Relaxed crystal structures

AgBC4N4 (P-43m), relaxed in HSE06:
{"group": "P-43m", "cell": {"a": 5.786}, "sites": [["Ag", "1a", 0, 0, 0], ["B", "1b", 0.5, 0.5, 0.5], ["C", "4e", 0.3419, 0.3419, 0.3419], ["N", "4e", 0.2276, 0.2276, 0.2276]]}

AgBC4N4 (P-43m), relaxed in r2SCAN:
{"group": "P-43m", "cell": {"a": 5.744}, "sites": [["Ag", "1a", 0, 0, 0], ["B", "1b", 0.5, 0.5, 0.5], ["C", "4e", 0.3408, 0.3408, 0.3408], ["N", "4e", 0.2251, 0.2251, 0.2251]]}
